Relaxed crystal structures

AlW2O6 (P42/mnm), relaxed in SCAN:
{"group": "P4_2/mnm", "cell": {"a": 4.65, "c": 8.472}, "sites": [["Al", "2a", 0, 0, 0], ["W", "4e", 0, 0, 0.3513], ["O", "4f", 0.2717, 0.2717, 0], ["O", "8j", 0.298, 0.298, 0.3347]]}

AlW2O6 (P42/mnm), relaxed in r2SCAN:
{"group": "P4_2/mnm", "cell": {"a": 4.663, "c": 8.499}, "sites": [["Al", "2a", 0, 0, 0], ["W", "4e", 0, 0, 0.3515], ["O", "4f", 0.2715, 0.2715, 0], ["O", "8j", 0.2977, 0.2977, 0.3348]]}

TiW2O6 (P21/c), relaxed in r2SCAN:
{"group": "P2_1/c", "cell": {"a": 7.361, "b": 4.814, "c": 5.62, "beta": 99.16}, "sites": [["Ti", "2a", 0, 0, 0], ["W", "4e", 0.3454, 0.9936, 0.3676], ["O", "4e", 0.0988, 0.1935, 0.3063], ["O", "4e", 0.2387, 0.6984, 0.5507], ["O", "4e", 0.4274, 0.2222, 0.662]]}

HfW2O6 (P21/c), relaxed in r2SCAN:
{"group": "P2_1/c", "cell": {"a": 7.554, "b": 4.886, "c": 5.715, "beta": 98.38}, "sites": [["Hf", "2a", 0, 0, 0], ["W", "4e", 0.3541, 0.9918, 0.3716], ["O", "4e", 0.1074, 0.1852, 0.3181], ["O", "4e", 0.2481, 0.7075, 0.5625], ["O", "4e", 0.428, 0.2266, 0.6601]]}

HfMo2O6 (P21/c), relaxed in r2SCAN:
{"group": "P2_1/c", "cell": {"a": 7.547, "b": 4.864, "c": 5.691, "beta": 97.98}, "sites": [["Hf", "2a", 0, 0, 0], ["Mo", "4e", 0.3539, 0.9915, 0.3725], ["O", "4e", 0.1074, 0.1841, 0.3177], ["O", "4e", 0.2484, 0.7065, 0.562], ["O", "4e", 0.4288, 0.2239, 0.6605]]}

ZrW2O6 (P21/c), relaxed in r2SCAN:
{"group": "P2_1/c", "cell": {"a": 7.583, "b": 4.898, "c": 5.722, "beta": 98.15}, "sites": [["Zr", "2a", 0, 0, 0], ["W", "4e", 0.3548, 0.9913, 0.372], ["O", "4e", 0.1093, 0.1825, 0.3201], ["O", "4e", 0.2499, 0.7091, 0.5649], ["O", "4e", 0.4281, 0.2272, 0.6597]]}

HfW2O6 (Pbcn), relaxed in r2SCAN:
{"group": "Pbcn", "cell": {"a": 14.701, "b": 5.717, "c": 4.882}, "sites": [["Hf", "4c", 0, 0.1577, 0.25], ["W", "8d", 0.1679, 0.3904, 0.7123], ["O", "8d", 0.0817, 0.1314, 0.5872], ["O", "8d", 0.084, 0.3744, 0.0513], ["O", "8d", 0.2464, 0.3457, 0.3607]]}

HfW2O6 (Pnma), relaxed in r2SCAN:
{"group": "Pnma", "cell": {"a": 9.772, "b": 8.762, "c": 5.032}, "sites": [["Hf", "4c", 0.3899, 0.25, 0.0246], ["W", "8d", 0.1128, 0.0604, 0.0031], ["O", "4c", 0.0451, 0.25, 0.2064], ["O", "8d", 0.0438, 0.9091, 0.2609], ["O", "8d", 0.2916, 0.0671, 0.2363], ["O", "4c", 0.2031, 0.25, 0.8318]]}
